Relaxed structures: La3Al on amorphous Al2O3

The learned potential PET-MAD made the oxide and the electrode by melting and quenching. DFT then relaxed the atoms toward forces of 0.1 eV/Å.

A periodic stack of oxide and electrode (Al68La28O87), relaxed in r2SCAN:
183
Lattice="10.5 0 0 0 10.5 0 0 0 28.3284" pbc="T T T"
Al 2.483 6.005 0.031
Al 3.261 9.017 0.009
O 8.846 2.298 0.097
O 0.824 6.478 0.339
Al 1.629 2.747 0.47
O 9.09 5.546 0.478
O 6.458 6.48 0.497
O 8.893 8.117 0.466
Al 8.489 9.948 0.522
Al 4.765 1.074 0.568
O 3.386 2.212 0.601
O 1.143 1.021 1.249
O 0.167 3.599 1.2
Al 5.154 5.513 1.212
Al 7.534 7.515 1.419
O 3.533 6.078 1.573
O 2.72 9.048 1.612
Al 10.479 5.345 1.672
O 7.133 9.205 1.69
O 9.148 0.445 1.873
Al 9.279 2.342 1.853
O 5.67 1.046 2.097
O 7.811 3.11 2.544
O 5.782 4.629 2.577
Al 0.226 0.486 2.666
O 1.15 5.837 2.922
O 7.357 6.702 2.983
Al 6.465 10.144 2.967
Al 6.408 2.231 3.229
Al 7.658 4.837 3.166
O 9.398 5.178 3.229
Al 2.827 6.109 3.185
Al 2.547 9.17 3.284
O 10.349 2.049 3.4
O 0.786 9.665 3.651
O 7.168 0.852 4.101
O 2.765 7.612 4.09
O 5.81 8.964 4.117
O 3.333 4.727 4.168
Al 5.153 4.54 4.266
O 5.144 2.736 4.377
Al 0.117 5.758 4.394
Al 6.541 7.365 4.382
O 3.448 10.219 4.372
O 7.065 4.442 4.82
O 5.219 6.273 4.815
Al 0.119 2.597 5.073
Al 0.029 9.049 5.217
O 0.767 4.322 5.299
O 0.405 7.268 5.324
Al 4.918 9.743 5.61
Al 2.48 0.373 5.743
O 1.462 1.737 5.737
Al 7.765 0.889 5.814
O 9 2.367 5.81
Al 2.535 4.437 5.771
O 7.46 7.331 5.869
Al 2.28 7.736 5.862
O 9.074 9.848 5.886
Al 4.92 2.294 6.11
Al 7.772 3.615 6.249
O 1.538 9.369 6.184
O 4.064 8.347 6.34
Al 4.586 6.681 6.412
O 6.579 10.041 6.42
O 4.116 0.744 6.465
O 2.855 6.107 6.494
O 6.637 2.256 6.574
O 3.781 3.533 6.624
Al 7.842 8.847 6.752
O 8.188 4.789 7.476
Al 7.359 6.335 7.462
O 5.615 6.122 7.663
O 7.952 7.859 8.22
La 2.944 2.199 8.872
La 3.762 5.491 9.303
La 0.096 9.322 9.546
La 9.665 3.938 9.779
La 5.908 2.117 10.323
La 7.21 8.631 10.405
La 3.338 9.306 10.808
Al 0.988 1.463 11.135
Al 1.335 6.783 11.074
Al 8.798 1.008 11.207
Al 1.859 4.123 11.482
La 9.029 6.33 12.701
La 4.693 6.454 12.676
La 6.423 10.122 12.967
La 0.412 9.5 13.112
La 3.511 2.111 13.25
La 7.444 3.18 13.455
La 0.142 2.656 14.008
Al 3.484 9.168 14.259
La 2.004 5.796 14.355
Al 4.97 4.316 15.093
La 6.67 7.249 15.41
Al 9.527 5.24 15.714
Al 1.962 0.597 16.043
La 8.345 0.255 16.106
La 0.144 8.407 16.14
La 5.244 1.29 16.324
Al 2.699 3.211 16.354
Al 7.368 3.838 16.619
La 3.364 8.361 17.256
La 10.274 2.688 17.772
La 4.911 5.47 18.006
La 1.504 5.551 18.463
La 8.598 6.079 18.603
La 6.542 8.88 19.113
La 3.471 2.193 19.435
La 7.357 2.539 19.64
La 10.092 9.584 19.59
Al 6.301 5.669 20.654
O 1.875 5.969 20.743
O 9.713 7.534 21.024
O 7.815 4.773 21.069
O 7.81 9.602 21.353
O 3.741 3.348 21.463
Al 3.4 5.246 21.503
O 6.685 7.33 21.477
O 6.127 1.726 21.573
Al 0.582 6.611 21.741
Al 9.188 4.034 21.903
Al 8.311 7.988 22.031
Al 6.72 0.186 22.281
Al 5.124 2.914 22.476
O 3.927 6.916 22.496
O 10.374 5.178 22.627
Al 5.366 7.876 22.57
O 5.197 9.666 22.755
O 2.544 4.957 23.134
O 1.205 7.55 23.111
O 8.875 3.097 23.311
O 5.676 4.266 23.418
O 7.555 0.513 23.697
O 8.839 7.607 23.708
O 4.51 1.8 23.807
Al 2.706 6.623 23.849
Al 1.007 4.675 23.933
O 6.205 7.35 24.01
Al 4.258 10.292 24.166
Al 8.247 1.911 24.351
Al 5.672 5.661 24.405
O 2.572 0.499 24.555
Al 2.875 2.259 24.563
O 1.29 3.025 24.568
Al 10.468 7.402 24.588
O 3.366 8.654 24.915
O 1.2 6.1 25.017
O 4.065 6.098 25.094
Al 7.671 7.492 25.195
O 0.291 9.14 25.169
O 9.598 1.237 25.385
Al 1.946 9.62 25.449
O 5.238 0.148 25.599
Al 5.36 1.921 25.598
O 7.075 2.295 25.669
O 6.906 5.819 25.719
O 7.804 9.205 25.82
Al 0.174 2.56 25.898
O 3.833 2.862 25.921
Al 9.36 10.021 25.874
O 9.371 7.086 26.134
Al 4.231 7.526 26.06
O 9.943 4.001 26.41
O 5.749 8.033 26.638
Al 6.233 9.704 26.771
O 1.151 1.919 27.218
O 2.079 9.808 27.221
Al 6.513 5.421 27.348
Al 7.289 2.153 27.495
O 3.233 7.399 27.533
O 5.466 2.144 27.629
Al 3.942 3.373 27.622
O 9.848 10.141 27.601
O 7.354 3.978 27.693
O 7.259 0.298 27.805
Al 9.792 6.924 27.825
Al 9.109 4.001 27.895
O 4.884 4.855 27.9
Al 0.876 0.35 27.977
O 2.387 4.27 28.036
O 4.706 9.984 28.179

A periodic stack of oxide and electrode (Al68La28O87), relaxed in r2SCAN:
183
Lattice="10.5 0 0 0 10.5 0 0 0 27.494" pbc="T T T"
O 7.143 2.693 0.119
O 2.306 1.497 0.212
Al 8.33 1.461 0.537
O 6.932 7.654 0.594
Al 2.256 7.673 0.959
O 2.261 9.48 0.973
O 5.094 3.625 1.066
Al 6.889 4.31 1.092
O 4.166 7.743 1.098
Al 0.441 9.603 1.084
O 0.352 3.058 1.162
Al 1.433 4.527 1.379
Al 2.417 0.618 1.69
O 0.405 7.965 1.681
O 2.213 6.192 1.923
O 8.793 1.533 2.181
O 10.366 5.118 2.174
O 6.349 5.672 2.244
O 0.752 0.381 2.346
Al 9.605 3.461 2.338
Al 7.22 7.192 2.353
Al 4.137 3.183 2.48
O 7.914 3.936 2.497
O 2.596 3.938 2.632
O 3.716 1.39 2.741
Al 10.479 6.716 2.826
Al 4.444 7.878 2.847
O 6.148 8.347 3.2
O 8.767 7.112 3.299
Al 9.96 1.053 3.4
Al 2.552 5.458 3.643
Al 6.757 4.537 3.772
O 3.683 9.246 3.753
O 10.095 2.808 3.941
O 5.064 3.786 3.906
O 4.028 6.517 3.975
Al 4.218 0.442 4.148
O 1.114 6.41 4.215
O 5.978 0.413 4.661
O 9.615 10.481 4.65
O 6.795 6.078 4.806
Al 6.386 9.167 4.797
O 7.44 3.243 4.961
Al 8.473 6.873 5.135
O 2.585 4.202 5.173
Al 9.185 3.549 5.285
Al 5.189 6.551 5.383
O 7.815 8.594 5.544
Al 4.273 3.869 5.572
O 9.181 5.28 5.586
Al 3.411 8.95 5.61
O 3.378 0.242 5.715
Al 6.619 1.848 5.707
O 5.107 8.304 5.777
Al 1.018 6.825 5.916
O 10 7.71 5.991
Al 9.383 9.423 5.969
O 4.975 2.388 6.229
O 2.378 7.826 6.378
Al 1.467 3.691 6.533
O 4.774 5.284 6.487
O 10.238 2.984 6.625
O 7.689 1.59 7.041
O 1.164 5.412 7.042
Al 3.8 1.275 7.202
O 2.464 2.51 7.356
O 9.748 10.327 7.434
Al 9.375 1.615 7.741
La 9.486 5.443 8.156
La 5.828 5.39 8.819
La 2.625 6.643 8.869
La 5.528 9.366 9.165
La 6.383 2.014 9.26
La 10.135 9.554 9.655
La 2.174 1.969 9.843
La 9.565 2.836 11.111
Al 4.076 4.239 11.063
Al 2.771 9.142 11.061
La 8.424 6.631 11.239
Al 7.57 10.327 11.694
La 5.408 7.329 11.948
Al 6.554 4.146 12.062
La 1.679 6.164 12.171
La 4.535 1.167 12.307
La 0.471 10.327 12.9
Al 8.227 8.567 13.684
Al 3.156 8.644 13.979
La 7.872 2 14.174
La 9.083 5.417 14.163
La 4.249 3.553 14.401
La 5.844 10.173 14.922
Al 2.779 0.546 15.114
La 0.982 3.155 15.305
La 5.762 6.624 15.283
Al 2.396 6.326 15.416
La 0.211 8.999 15.746
Al 0.163 6.067 16.958
La 4.014 8.705 17.351
La 8.005 4.082 17.506
Al 1.825 0.521 17.621
La 4.488 2.224 17.608
La 8.187 0.765 17.94
La 8.004 7.764 17.905
La 3.845 5.368 18.265
La 0.604 3.411 18.413
La 1.002 8.064 19.267
Al 3.179 0.524 20.095
O 7.265 0.209 20.161
O 4.685 1.821 20.157
O 8.12 8.125 20.326
O 4.774 4.543 20.596
O 1.944 9.816 20.565
Al 8.961 2.473 20.707
O 10.405 3.553 20.696
O 9.785 0.804 20.869
Al 5.845 0.755 20.997
O 2.344 1.979 21.027
Al 8.589 9.806 20.962
Al 3.841 3.119 21.13
O 4.565 9.997 21.072
Al 7.481 7.106 21.547
O 5.645 7.235 21.507
Al 0.645 10.388 21.514
Al 1.27 3.234 21.667
O 7.339 5.323 21.842
Al 5.539 5.475 21.806
O 10.169 8.91 21.759
O 2.485 4.471 21.882
Al 4.657 8.602 22.12
O 8.456 2.685 22.542
O 6.2 1.405 22.582
O 8.187 10.074 22.698
O 4.183 2.982 22.959
Al 8.271 4.381 23.062
O 8.078 7.507 23.14
O 1.181 0.141 23.189
O 0.755 2.91 23.308
O 3.256 8.587 23.265
Al 3.383 4.5 23.392
Al 9.329 8.793 23.404
Al 7.829 1.149 23.469
O 4.893 5.464 23.505
O 5.64 8.939 23.602
O 9.695 5.062 23.878
Al 5.234 1.976 24.021
Al 1.795 9.197 24.01
Al 0.509 1.424 24.184
Al 7.003 8.191 24.387
O 0.347 8.274 24.371
Al 0.612 4.236 24.456
O 4.12 0.733 24.611
O 9.394 0.886 24.57
O 7.396 4.526 24.63
O 2.234 4.991 24.661
Al 4.242 9.436 24.654
O 6.697 1.181 24.95
Al 5.743 5.191 25.128
O 8.369 9.034 25.112
O 1.573 1.774 25.497
O 5.117 3.461 25.476
O 2.61 9.614 25.537
O 6.627 6.898 25.563
Al 8.874 4.804 25.696
O 10.276 3.715 25.939
Al 3.011 0.849 26.139
Al 0.255 7.733 26.082
O 5.299 9.084 26.141
Al 9.127 10.384 26.106
O 9.46 6.544 26.188
Al 6.145 0.173 26.331
Al 2.732 5.57 26.319
O 4.461 6.071 26.322
O 1.792 7.071 26.761
Al 7.878 6.854 26.867
O 10.297 9.226 26.937
O 4.788 1.095 27.03
Al 0.78 2.458 27.047
O 9.85 1.235 27.133
Al 5.424 2.722 27.067
O 7.647 0.027 27.221
O 7.723 5.123 27.209
Al 5.254 7.557 27.151
O 2.097 4.285 27.264

A periodic stack of oxide and electrode (Al68La28O87), relaxed in r2SCAN:
183
Lattice="10.5 0 0 0 10.5 0 0 0 27.4082" pbc="T T T"
O 6.05 3.071 -0.003
O 0.454 0.099 0.311
O 6.008 7.878 0.321
O 6.318 0.47 0.382
O 8.544 2.048 0.393
Al 6.986 9.302 0.478
Al 6.769 6.336 0.564
Al 9.702 7.568 0.695
Al 10.185 1.559 1.008
Al 3.756 6.53 1.12
Al 2.62 2.016 1.249
O 1.02 2.636 1.242
O 5.318 5.499 1.23
Al 1.824 9.433 1.178
O 8.316 6.705 1.522
O 0.649 8.077 1.661
Al 7.533 1.224 1.762
Al 5.422 3.727 1.76
O 3.721 3.213 1.91
O 3.284 8.194 1.916
O 2.484 0.404 2.085
O 2.619 5.66 2.222
O 7.366 9.798 2.208
O 9.297 1.255 2.534
O 6.643 2.627 2.62
Al 1.412 6.834 2.812
Al 8.658 5.978 3.075
O 10.43 5.992 3.244
Al 3.051 4.189 3.336
Al 6.96 8.748 3.544
Al 3.717 8.434 3.63
O 8.595 4.31 3.666
Al 2.398 0.748 3.813
O 4.73 4.592 3.81
O 8.085 7.394 4.04
O 5.369 7.971 4.011
Al 9.825 1.62 4.159
O 3.019 2.323 4.237
O 2.214 7.61 4.249
O 0.722 0.454 4.386
Al 7.245 3.094 4.35
O 3.478 10.009 4.495
O 1.763 4.688 4.576
Al 10.322 4.668 4.555
O 8.228 1.611 4.897
O 10.401 2.976 5.14
O 6.852 9.612 5.054
O 5.817 1.877 5.265
Al 5.259 4.999 5.432
Al 4.167 2.304 5.603
O 6.832 4.28 5.616
Al 9.002 7.413 5.587
O 10.402 8.455 5.57
Al 7.014 0.676 5.805
O 9.665 5.801 5.82
Al 1.516 7.634 5.908
Al 5.993 8.115 5.916
Al 0.498 10.093 5.921
O 3.985 3.978 6.306
Al 2.295 4.653 6.272
Al 3.572 10.037 6.319
O 5.42 6.464 6.356
O 1.977 9.28 6.585
O 7.694 7.853 6.699
O 3.602 1.184 6.834
O 2.217 6.33 6.803
O 4.809 9.002 6.897
O 0.101 0.859 7.016
Al 10.377 2.676 6.993
O 1.45 3.566 7.35
O 7.372 0.194 7.475
La 7.718 5.331 7.612
Al 7.972 9.065 8.199
La 4.012 7.056 8.547
La 3.819 3.017 8.971
La 1.025 10.332 9.059
La 7.869 1.858 9.238
La 0.631 4.687 9.419
Al 9.751 7.638 9.515
La 5.157 10.186 9.566
Al 6.878 7.568 10.058
Al 5.989 5 10.399
Al 3.375 5.33 11.055
Al 10.473 1.875 11.211
La 8.532 9.716 11.746
La 1.635 7.95 11.766
La 3.128 1.193 11.95
La 8.722 6.065 12.149
La 7.696 2.988 12.374
La 5.219 7.824 12.816
La 1.229 4.283 13.076
La 4.782 4.216 13.774
La 5.416 0.55 14.085
La 0.034 0.767 14.267
Al 2.642 9.437 14.581
Al 8.018 9.255 14.882
Al 9.358 4.077 15.178
La 7.031 6.372 15.342
Al 6.973 2.948 15.543
La 0.044 7.192 15.488
La 2.175 2.463 15.644
La 3.167 6.516 15.692
La 5.141 8.643 16.611
La 8.998 1.252 16.956
Al 8.411 8.499 17.441
La 1.305 9.256 17.94
La 5.749 1.384 18.148
La 6.654 5.094 18.229
La 10.189 5.146 18.351
La 3.296 5.287 18.477
Al 8.361 10.003 19.847
Al 8.447 2.444 19.936
O 10.219 9.195 20.076
O 6.793 0.369 20.161
O 2.186 9.792 20.18
O 9.363 0.946 20.448
O 9.509 6.266 20.419
O 6.748 6.096 20.481
O 2.961 6.663 20.519
O 4.517 1.501 20.588
O 9.573 3.721 20.676
Al 0.552 0.157 20.831
Al 5.38 3.319 20.789
O 7.189 3.505 20.811
Al 3.142 8.437 20.819
O 4.969 8.812 20.783
O 1.286 1.933 20.853
O 3.344 3.877 20.973
Al 8.203 5.068 20.999
Al 9.598 7.888 21.04
Al 6.415 7.703 21.086
O 7.945 8.607 21.073
Al 5.429 0.039 21.165
Al 2.984 2.126 21.191
Al 0.402 3.261 21.682
Al 2.733 5.385 21.71
O 1.045 4.938 22.087
O 5.272 3.113 22.648
O 0.029 7.658 22.594
O 2.895 8.326 22.579
O 0.669 10.325 22.562
O 8.483 5.61 22.711
O 6.023 7.421 22.844
O 5.375 0.169 22.919
O 2.972 1.616 22.895
Al 10.27 5.944 22.915
O 3.79 5.708 23.136
O 0.333 2.641 23.336
Al 4.246 7.461 23.354
Al 1.428 1.056 23.625
Al 1.205 8.796 23.581
Al 4.604 1.735 23.663
Al 4.848 4.399 23.825
Al 7.2 6.359 23.761
O 6.183 5.205 24.491
Al 5.681 9.85 24.508
O 0.002 5.365 24.572
O 2.087 10.117 24.551
O 3.991 3.181 24.791
O 1.855 7.413 24.821
O 4.516 8.444 24.843
Al 0.225 3.453 24.952
O 8.352 6.997 24.98
O 10.321 9.302 25.12
O 7.242 9.525 25.07
O 5.164 0.917 25.221
O 1.221 1.777 25.433
Al 8.7 8.729 25.461
O 9.14 3.685 25.748
Al 2.679 2.812 25.88
O 1.659 4.235 25.907
Al 9.108 5.572 25.851
Al 1.407 6.037 25.917
Al 3.095 8.148 25.889
Al 1.064 10.291 26.032
Al 5.269 1.55 26.86
Al 7.797 3.408 26.939
O 10.369 6.415 26.896
O 2.989 6.634 26.909
O 2.4 9.346 26.936
O 7.703 5.198 26.99
O 3.484 1.834 27.123
O 8.63 8.74 27.278

A periodic stack of oxide and electrode (Al68La28O87), relaxed in r2SCAN:
183
Lattice="10.5 0 0 0 10.5 0 0 0 27.3294" pbc="T T T"
O 8.712 5.399 0.133
O 7.964 0.22 0.313
O 5.05 3.012 0.428
Al 4.852 4.956 0.435
Al 7.701 6.867 0.557
O 3.583 8.237 1.027
O 3.153 5.178 1.07
O 4.417 0.438 1.169
Al 0.587 1.869 1.345
Al 6.573 3.061 1.289
Al 1.928 7.352 1.273
O 0.625 5.973 1.409
Al 2.785 9.947 1.36
O 9.016 7.438 1.613
O 1.458 3.343 1.732
O 6.582 7.595 1.772
O 6.069 4.666 1.876
Al 8.141 0.564 2.013
O 1.953 0.936 2.022
O 1.389 8.953 2.049
Al 4.931 7.885 2.131
O 6.704 1.629 2.345
O 9.625 1.586 2.366
Al 1.901 5.026 2.522
Al 5.273 0.577 2.797
Al 9.79 6.222 2.799
O 2.441 6.749 2.959
O 7.957 9.769 3.04
Al 2.536 2.314 3.094
O 4.97 9.344 3.128
Al 8.152 8.014 3.163
Al 6.323 5.57 3.41
O 8.031 5.962 3.416
O 3.076 3.978 3.455
O 4.928 6.767 3.563
O 4.073 1.532 3.701
Al 0.681 8.831 3.71
O 0.458 5.127 3.769
O 9.888 7.696 3.854
Al 10.156 1.477 4.044
O 1.269 2.098 4.359
Al 3.294 7.216 4.501
O 10.436 10.302 4.461
O 5.665 4.468 4.723
Al 5.763 8.945 4.718
O 5.981 0.266 4.844
Al 3.895 4.316 4.944
O 7.319 8.156 4.941
O 1.848 8.302 4.965
O 8.897 1.907 5.26
Al 4.55 1.438 5.448
Al 1.031 5.231 5.42
O 2.887 5.684 5.47
O 4.384 8.3 5.626
Al 7.328 1.062 5.724
O 3.395 2.882 5.922
Al 1.673 2.276 6.122
Al 9.957 10.415 6.188
O 6.065 2.226 6.27
O 0.566 3.722 6.288
Al 6.285 4.084 6.408
O 3.655 0.449 6.571
O 8.015 4.335 6.583
Al 1.152 7.985 6.584
Al 8.218 8.268 6.571
O 8.175 10.294 6.616
O 0.625 6.338 6.68
O 10.082 8.757 6.69
Al 9.296 3.16 6.808
O 0.661 1.003 6.884
Al 3.975 9.281 7.135
O 2.47 8.391 7.692
La 3.953 5.794 8.344
La 4.667 1.823 8.658
La 0.269 5.218 8.766
La 7.357 5.52 8.91
La 6.775 9.651 9.091
La 0.064 1.364 9.277
Al 2.339 3.458 10.079
La 2.72 8.743 10.126
Al 7.465 2.215 10.586
Al 5.512 7.405 10.941
La 9.518 7.367 10.854
Al 8.734 0.002 11.485
Al 2.664 1.277 11.458
La 4.942 4.386 11.489
Al 1.965 5.804 11.463
La 10.287 3.201 12.177
La 5.54 0.245 12.482
La 7.349 8.145 13.311
La 0.775 9.956 13.27
La 7.344 4.26 13.459
Al 8.407 0.938 13.888
La 3.144 3.307 13.954
La 0.185 6.582 14.028
La 3.807 7.232 14.091
La 3.349 10.396 15.014
La 10.247 2.833 15.68
Al 9.346 9.878 15.99
La 5.545 5.178 16.241
Al 2.05 5.061 16.347
La 6.568 1.64 16.412
La 6.481 8.336 16.547
Al 3.459 2.689 16.991
La 9.233 5.991 17.264
La 1.344 8.116 17.308
La 1.058 0.757 17.96
La 4.168 9.748 18.543
La 8.137 9.913 19.142
O 9.185 5.775 19.824
La 6.717 6.099 19.959
Al 9.856 7.471 20.056
O 0.004 0.349 20.283
O 2.919 0.243 20.403
Al 1.355 9.726 20.656
O 7.911 1.275 20.803
O 7.614 3.942 20.943
O 0.892 7.979 20.957
O 8.397 8.02 21.034
Al 9.268 4.601 21.134
Al 9.596 1.466 21.244
O 5.036 2.643 21.204
Al 3.615 1.535 21.332
O 10.282 3.097 21.298
Al 6.792 2.485 21.424
O 5.794 7.544 21.581
O 0.644 5.505 21.697
O 2.677 2.98 21.756
Al 1.226 3.867 22.05
O 3.261 5.57 22.142
Al 1.834 6.874 22.071
Al 4.217 4.022 22.186
O 3.291 8.017 22.259
O 5.723 5.117 22.407
Al 7.236 8.196 22.378
O 1.511 10.127 22.52
Al 4.593 6.741 22.626
O 8.864 5.284 22.757
O 4.058 0.629 22.878
O 9.507 0.854 22.941
Al 3.136 9.584 22.999
O 7.022 9.75 22.972
O 6.671 1.927 23.215
Al 7.231 5.406 23.389
Al 7.83 0.606 23.538
Al 0.462 0.301 23.748
O 0.842 4.158 23.736
Al 10.373 5.699 23.684
O 1.03 7.11 23.767
O 7.237 7.129 23.847
O 4.442 3.375 23.877
Al 5.025 1.7 23.962
O 4.845 6.51 24.441
O 1.124 1.669 24.683
O 3.064 8.985 24.676
O 6.847 4.576 24.928
Al 4.975 4.765 24.917
Al 0.415 3.268 25.147
Al 1.429 8.18 25.183
O 0.576 9.769 25.178
O 8.017 0.404 25.276
O 9.639 5.595 25.279
O 9.213 2.915 25.38
Al 6.255 7.279 25.479
O 4.679 0.95 25.58
O 5.677 9.007 25.917
Al 4.09 9.719 25.896
Al 8.299 4.344 26.068
Al 1.383 0.742 26.195
O 3.887 4.542 26.218
O 7.787 7.92 26.406
Al 7.38 9.613 26.371
Al 8.681 1.573 26.531
O 0.916 4.299 26.52
O 1.227 7.287 26.712
O 2.525 2.188 26.889
O 5.979 6.138 26.928
O 2.626 10.154 26.883
Al 10.473 5.856 26.956
O 10.456 1.307 27.136
Al 4.172 1.639 27.188
Al 2.469 3.968 27.236
O 7.756 2.929 27.32

A periodic stack of oxide and electrode (Al68La28O87), relaxed in r2SCAN:
183
Lattice="10.5 0 0 0 10.5 0 0 0 27.2279" pbc="T T T"
O 9.999 10.463 0.086
O 7.503 8.678 0.271
Al 9.822 3.635 0.531
O 1.724 6.159 0.713
O 6.9 5.956 0.785
Al 0.097 6.606 0.892
O 4.283 2.007 1.247
O 1.082 3.452 1.225
O 9.014 2.195 1.309
O 3.982 4.854 1.347
O 6.471 3.511 1.459
O 2.332 9.863 1.529
Al 4.888 0.221 1.559
O 6.662 0.504 1.556
O 9.718 5.173 1.571
Al 9.844 0.636 1.741
Al 7.353 2.061 1.896
Al 7.211 9.285 1.93
O 5.419 8.932 1.975
Al 4.799 3.448 2.097
Al 2.648 5.776 2.102
O 0.143 7.93 2.142
O 0.733 1.292 2.517
Al 6.926 6.135 2.554
Al 1.698 8.619 2.607
O 8.875 9.887 2.584
O 2.973 7.432 2.754
O 7.693 7.721 2.838
Al 2.345 0.635 3.008
Al 1.135 3.085 3.002
Al 4.633 7.91 3.15
O 4.144 0.381 3.199
Al 9.471 4.936 3.347
O 5.365 6.314 3.385
Al 9.323 8.147 3.414
O 7.737 4.839 3.452
O 1.979 4.947 3.534
O 7.401 2.113 3.615
O 2.54 2.301 3.728
O 5.199 3.663 3.802
O 10.225 3.509 4.037
O 1.538 9.774 3.974
O 9.762 6.445 4.105
Al 6.954 3.65 4.558
O 4.665 8.825 4.637
Al 4.852 0.082 4.801
Al 4.774 5.116 4.794
Al 7.868 1.176 5.049
O 9.809 8.617 5.103
O 9.641 0.904 5.25
Al 2.216 5.437 5.299
Al 0.32 10.043 5.317
O 6.465 0.252 5.403
O 3.691 6.473 5.405
Al 2.827 2.469 5.457
O 3.427 4.112 5.736
O 6.254 4.915 5.719
Al 9.933 6.908 5.812
O 3.638 0.92 5.852
Al 9.987 2.686 5.865
O 7.973 2.808 5.851
Al 4.535 7.866 6.075
O 1.264 2.603 6.189
O 1.036 6.287 6.269
O 8.631 6.45 6.847
O 6.057 7.536 6.784
O 1.205 9.985 6.813
Al 6.901 5.995 7.033
O 3.775 8.956 7.208
Al 2.864 0.029 7.292
La 7.946 3.05 8.481
La 2.205 7.41 8.461
La 1.065 3.474 8.56
La 4.46 4.038 8.598
La 6.015 9.312 8.559
La 0.04 10.35 9.015
La 8.734 6.371 9.416
Al 2.981 1.074 9.617
Al 5.323 6.645 10.329
Al 5.416 1.533 10.457
Al 7.88 0.769 10.682
Al 2.905 5.62 10.986
Al 0.587 7.944 11.075
La 10.242 4.667 11.26
La 7.795 8.169 11.843
La 3.62 9.191 11.769
La 0.198 0.834 12.102
La 6.771 3.896 12.154
La 2.99 2.655 12.339
La 5.005 6.177 13.547
La 6.624 0.868 13.66
La 1.429 6.38 13.907
Al 8.54 5.899 13.973
La 9.81 8.879 14.11
La 10.131 3.245 15.02
La 2.683 10.093 15.441
La 3.614 3.448 15.5
La 7.191 8.326 15.926
Al 9.703 6.194 16.303
La 7.205 4.134 16.433
La 2.604 6.596 16.812
La 9.082 0.878 17.148
Al 10.492 8.572 17.145
Al 1.611 1.763 17.412
La 4.284 2.707 18.739
La 0.388 4.298 18.695
La 8.57 6.825 19.486
Al 7.54 3.8 19.632
Al 3.304 5.887 19.802
La 1.43 9.833 19.792
O 3.159 4.154 20.423
O 3.736 9.368 20.432
O 6.875 5.282 20.494
O 6.79 0 20.679
O 6.669 8.015 20.81
Al 5.423 9.384 20.822
O 8.237 2.692 20.974
O 9.547 8.742 20.999
O 0.348 3.6 21.151
O 4.193 6.711 21.179
O 1.68 7.987 21.337
Al 5.928 6.434 21.355
Al 8.001 9.392 21.491
O 0.517 0.946 21.592
Al 7.046 1.527 21.552
Al 2.04 3.619 21.629
O 9.876 6.134 21.622
Al 9.753 2.199 21.829
Al 0.106 7.675 21.964
Al 3.317 8.358 22.021
O 5.564 1.978 22.296
O 8.486 0.661 22.444
O 5.041 9.277 22.578
O 2.627 2.267 22.653
Al 10.396 4.84 22.691
Al 1.611 0.827 22.923
O 1.729 4.9 22.873
O 2.488 9.799 23.041
O 7.718 8.814 23.148
O 6.17 6.268 23.161
Al 4.268 2.48 23.301
O 9.873 3.208 23.353
O 4.402 4.262 23.584
O 3.278 7.362 23.595
Al 3.075 5.588 23.74
O 0.242 7.889 23.762
Al 6.513 7.832 23.975
Al 5.076 10.243 24.105
Al 8.342 10.334 24.076
Al 6.037 4.777 24.184
O 7.34 3.553 24.262
O 9.648 5.504 24.346
Al 1.409 9.122 24.307
O 0.702 0.322 24.414
O 6.68 0.4 24.455
O 4.266 1.304 24.666
Al 9.15 3.843 24.875
Al 9.369 7.219 24.925
O 5.225 8.647 24.961
Al 7.155 1.96 25.116
O 8.831 1.375 25.189
O 9.109 9.165 25.158
O 7.465 7.084 25.313
Al 3.724 7.638 25.426
O 3.027 5.892 25.462
O 2.384 8.875 25.801
Al 10.494 1.108 25.882
O 5.668 4.921 25.927
O 0.167 3.007 26.139
O 6.177 2.424 26.445
O 3.391 3.387 26.405
Al 4.481 1.883 26.551
O 8.502 4.077 26.585
O 1.742 1.138 26.671
Al 4.03 5.224 26.742
O 9.886 7.377 26.711
O 4.691 7.068 26.866
Al 6.493 7.278 26.866
Al 9.106 8.999 26.865
O 4.315 0.091 27.041
Al 1.815 2.884 26.951
Al 2.616 10.151 27.039
Al 6.826 4.277 27.127
